Relaxed structures from a DFT study of these cases:
- Pt (Fm-3m)
- pseudomorphic Pt on Pd(111)

They can include metastable forms and reference structures, such as a clean host or a free molecule. Learned potentials proposed many of the starting structures, and made any amorphous part.

Whole layers (Pd8Pt, net moment 3.9 μB), relaxed in r2SCAN+rVV10 with the first 2 atoms held:
9
Lattice="2.7509 0 0 1.3755 2.3824 0 0 0 37.7" pbc="T T F"
Pd 1.375 0.794 2
Pd 2.751 1.588 4.246
Pd 0 0 6.486
Pd 1.375 0.794 8.736
Pd 2.75 1.589 10.989
Pd 2.75 0.001 13.242
Pd 1.374 0.795 15.49
Pd 2.75 1.589 17.726
Pt 2.75 0.001 20.011

Whole layers (Pd8Pt, net moment 3.8 μB), relaxed in r2SCAN+rVV10 with the first 2 atoms held:
9
Lattice="2.7509 0 0 1.3755 2.3824 0 0 0 37.7" pbc="T T F"
Pd 1.375 0.794 2
Pd 2.751 1.588 4.246
Pd 2.751 0.001 6.486
Pd 1.375 0.795 8.735
Pd 2.75 1.59 10.987
Pd 2.749 0.003 13.241
Pd 1.373 0.798 15.488
Pd 2.749 1.593 17.738
Pt 1.373 0.799 20.041

Whole layers (Pd8Pt), relaxed in PBEsol with the first 2 atoms held:
9
Lattice="2.7403 0 0 1.3701 2.3732 0 0 0 37.5545" pbc="T T F"
Pd 1.37 0.791 1.992
Pd 2.74 1.582 4.23
Pd 0 0 6.461
Pd 1.37 0.791 8.695
Pd 2.74 1.582 10.932
Pd 0 0 13.169
Pd 1.37 0.791 15.401
Pd 2.74 1.582 17.627
Pt 0 0 19.898

Whole layers (Pd8Pt, net moment 0.5 μB), relaxed in rev-vdW-DF2 with the first 2 atoms held:
9
Lattice="2.769 0 0 1.3845 2.3981 0 0 0 37.9481" pbc="T T F"
Pd 1.385 0.799 2.013
Pd 2.769 1.599 4.274
Pd 0 0 6.528
Pd 1.385 0.799 8.786
Pd 2.769 1.599 11.047
Pd 0 0 13.307
Pd 1.385 0.799 15.563
Pd 2.769 1.599 17.811
Pt 0 0 20.108

Whole layers (Pd8Pt, net moment 2.9 μB), relaxed in RPBE with the first 2 atoms held:
9
Lattice="2.8144 0 0 1.4072 2.4373 0 0 0 38.5694" pbc="T T F"
Pd 1.407 0.812 2.046
Pd 2.814 1.625 4.344
Pd 0 0 6.633
Pd 1.407 0.812 8.931
Pd 2.814 1.625 11.231
Pd 0 0 13.532
Pd 1.407 0.812 15.829
Pd 2.814 1.625 18.113
Pt 0 0 20.431

Whole layers (Pd8Pt2, net moment 3.9 μB), relaxed in r2SCAN+rVV10 with the first 2 atoms held:
10
Lattice="2.7509 0 0 1.3755 2.3824 0 0 0 37.7" pbc="T T F"
Pd 1.375 0.794 2
Pd 2.751 1.588 4.246
Pd 0 0 6.486
Pd 1.375 0.794 8.735
Pd 2.751 1.589 10.986
Pd 2.75 0 13.239
Pd 1.374 0.795 15.49
Pd 2.749 1.589 17.73
Pt 2.749 0.001 19.987
Pt 1.373 0.796 22.305

Whole layers (Pd8Pt2, net moment 3.8 μB), relaxed in r2SCAN+rVV10 with the first 2 atoms held:
10
Lattice="2.7509 0 0 1.3755 2.3824 0 0 0 37.7" pbc="T T F"
Pd 1.375 0.794 2
Pd 2.751 1.588 4.246
Pd 1.375 2.381 6.486
Pd 1.375 0.792 8.736
Pd 2.75 1.585 10.986
Pd 1.374 2.378 13.239
Pd 1.373 0.789 15.492
Pd 2.749 1.582 17.731
Pt 1.373 2.375 20.001
Pt 2.748 1.581 22.336

Whole layers (Pd8Pt2), relaxed in PBEsol with the first 2 atoms held:
10
Lattice="2.7403 0 0 1.3701 2.3732 0 0 0 37.5545" pbc="T T F"
Pd 1.37 0.791 1.992
Pd 2.74 1.582 4.23
Pd 0 0 6.46
Pd 1.37 0.791 8.695
Pd 2.74 1.582 10.93
Pd 2.74 0 13.168
Pd 1.369 0.792 15.406
Pd 2.74 1.583 17.634
Pt 2.739 0.001 19.881
Pt 1.37 0.791 22.188

Whole layers (Pd8Pt2, net moment 0.4 μB), relaxed in rev-vdW-DF2 with the first 2 atoms held:
10
Lattice="2.769 0 0 1.3845 2.3981 0 0 0 37.9481" pbc="T T F"
Pd 1.385 0.799 2.013
Pd 2.769 1.599 4.274
Pd 0 0 6.528
Pd 1.384 0.799 8.787
Pd 2.769 1.599 11.045
Pd 2.768 0 13.308
Pd 1.384 0.8 15.569
Pd 2.768 1.599 17.82
Pt 2.768 0.001 20.089
Pt 1.383 0.8 22.421

Whole layers (Pd8Pt2, net moment 2.5 μB), relaxed in RPBE with the first 2 atoms held:
10
Lattice="2.8144 0 0 1.4072 2.4373 0 0 0 38.5694" pbc="T T F"
Pd 1.407 0.812 2.046
Pd 2.814 1.625 4.344
Pd 0 0 6.633
Pd 1.407 0.812 8.931
Pd 2.815 1.625 11.23
Pd 1.408 2.437 13.532
Pd 1.408 0.812 15.831
Pd 2.815 1.625 18.12
Pt 1.407 2.437 20.409
Pt 1.407 0.812 22.749

Whole layers (Pd8Pt3, net moment 4.1 μB), relaxed in r2SCAN+rVV10 with the first 2 atoms held:
11
Lattice="2.7509 0 0 1.3755 2.3824 0 0 0 37.7" pbc="T T F"
Pd 1.375 0.794 2
Pd 2.751 1.588 4.246
Pd 2.751 0.001 6.486
Pd 1.375 0.796 8.736
Pd 2.751 1.591 10.987
Pd 2.75 0.003 13.238
Pd 1.375 0.798 15.491
Pd 2.75 1.593 17.736
Pt 2.75 0.004 19.997
Pt 1.374 0.798 22.289
Pt 2.75 1.592 24.6

Whole layers (Pd8Pt3, net moment 4.1 μB), relaxed in r2SCAN+rVV10 with the first 2 atoms held:
11
Lattice="2.7509 0 0 1.3755 2.3824 0 0 0 37.7" pbc="T T F"
Pd 1.375 0.794 2
Pd 2.751 1.588 4.246
Pd 1.376 2.38 6.486
Pd 1.377 0.789 8.736
Pd 2.753 1.58 10.987
Pd 1.379 2.372 13.239
Pd 1.379 0.781 15.492
Pd 2.756 1.573 17.74
Pt 1.38 2.366 20
Pt 1.381 0.776 22.306
Pt 1.382 2.362 24.642

Whole layers (Pd8Pt3), relaxed in PBEsol with the first 2 atoms held:
11
Lattice="2.7403 0 0 1.3701 2.3732 0 0 0 37.5545" pbc="T T F"
Pd 1.37 0.791 1.992
Pd 2.74 1.582 4.23
Pd 2.74 0.001 6.46
Pd 1.37 0.792 8.695
Pd 2.74 1.584 10.931
Pd 2.74 0.003 13.169
Pd 1.369 0.794 15.408
Pd 2.74 1.585 17.641
Pt 2.739 0.003 19.891
Pt 1.369 0.795 22.178
Pt 2.739 1.586 24.481

Whole layers (Pd8Pt3), relaxed in rev-vdW-DF2 with the first 2 atoms held:
11
Lattice="2.769 0 0 1.3845 2.3981 0 0 0 37.9481" pbc="T T F"
Pd 1.385 0.799 2.013
Pd 2.769 1.599 4.274
Pd 0 0 6.527
Pd 1.385 0.799 8.785
Pd 2.769 1.599 11.044
Pd 0 0 13.304
Pd 1.385 0.8 15.567
Pd 2.769 1.599 17.822
Pt 0 0 20.092
Pt 1.385 0.799 22.399
Pt 2.769 1.599 24.725

Whole layers (Pd8Pt3, net moment 2.3 μB), relaxed in RPBE with the first 2 atoms held:
11
Lattice="2.8144 0 0 1.4072 2.4373 0 0 0 38.5694" pbc="T T F"
Pd 1.407 0.812 2.046
Pd 2.814 1.625 4.344
Pd 0 0 6.633
Pd 1.407 0.813 8.931
Pd 2.814 1.626 11.231
Pd 2.814 0.001 13.53
Pd 1.407 0.814 15.832
Pd 2.814 1.627 18.126
Pt 2.814 0.002 20.416
Pt 1.407 0.814 22.726
Pt 2.814 1.627 25.059

Whole layers (Pd8Pt, net moment 3.6 μB), relaxed in r2SCAN+rVV10 with the first 2 atoms held:
9
Lattice="2.7509 0 0 1.3755 2.3824 0 0 0 37.7" pbc="T T F"
Pd 1.375 0.794 2
Pd 2.751 1.588 4.246
Pd 1.376 2.382 6.486
Pd 1.377 0.793 8.736
Pd 2.753 1.587 10.988
Pd 1.378 2.381 13.239
Pd 1.378 0.793 15.485
Pt 2.753 1.587 17.752
Pd 1.378 2.381 20.034

Whole layers (Pd8Pt, net moment 3.5 μB), relaxed in r2SCAN+rVV10 with the first 2 atoms held:
9
Lattice="2.7509 0 0 1.3755 2.3824 0 0 0 37.7" pbc="T T F"
Pd 1.375 0.794 2
Pd 2.751 1.588 4.246
Pd 2.751 0.001 6.486
Pd 1.375 0.796 8.736
Pd 2.75 1.591 10.988
Pd 2.75 0.003 13.241
Pd 1.374 0.798 15.485
Pt 2.749 1.592 17.761
Pd 1.374 0.798 20.057

Whole layers (Pd8Pt), relaxed in PBEsol with the first 2 atoms held:
9
Lattice="2.7403 0 0 1.3701 2.3732 0 0 0 37.5545" pbc="T T F"
Pd 1.37 0.791 1.992
Pd 2.74 1.582 4.23
Pd 1.371 2.373 6.46
Pd 1.371 0.791 8.695
Pd 2.741 1.582 10.933
Pd 1.372 2.372 13.171
Pd 1.372 0.79 15.404
Pt 2.742 1.581 17.661
Pd 1.372 2.372 19.93

Whole layers (Pd8Pt), relaxed in rev-vdW-DF2 with the first 2 atoms held:
9
Lattice="2.769 0 0 1.3845 2.3981 0 0 0 37.9481" pbc="T T F"
Pd 1.385 0.799 2.013
Pd 2.769 1.599 4.274
Pd 1.385 2.398 6.527
Pd 1.385 0.799 8.787
Pd 2.77 1.598 11.048
Pd 1.386 2.397 13.309
Pd 1.386 0.799 15.566
Pt 2.771 1.598 17.845
Pd 1.386 2.397 20.141

Whole layers (Pd8Pt, net moment 2.2 μB), relaxed in RPBE with the first 2 atoms held:
9
Lattice="2.8144 0 0 1.4072 2.4373 0 0 0 38.5694" pbc="T T F"
Pd 1.407 0.812 2.046
Pd 2.814 1.625 4.344
Pd 0 0 6.632
Pd 1.407 0.812 8.931
Pd 2.814 1.625 11.23
Pd 0 0 13.53
Pd 1.407 0.812 15.823
Pt 2.814 1.625 18.123
Pd 0 0 20.439
